Relaxed crystal structures

Li2CoF5 (C2/c), relaxed in r2SCAN+U:
{"group": "C2/c", "cell": {"a": 9.875, "b": 5.053, "c": 7.061, "beta": 112.16}, "sites": [["Co", "4a", 0, 0, 0], ["Li", "8f", 0.1299, 0.5171, 0.2242], ["F", "4e", 0, 0.1805, 0.25], ["F", "8f", 0.1824, 0.86, 0.1446], ["F", "8f", 0.0831, 0.3281, 0.952]]}
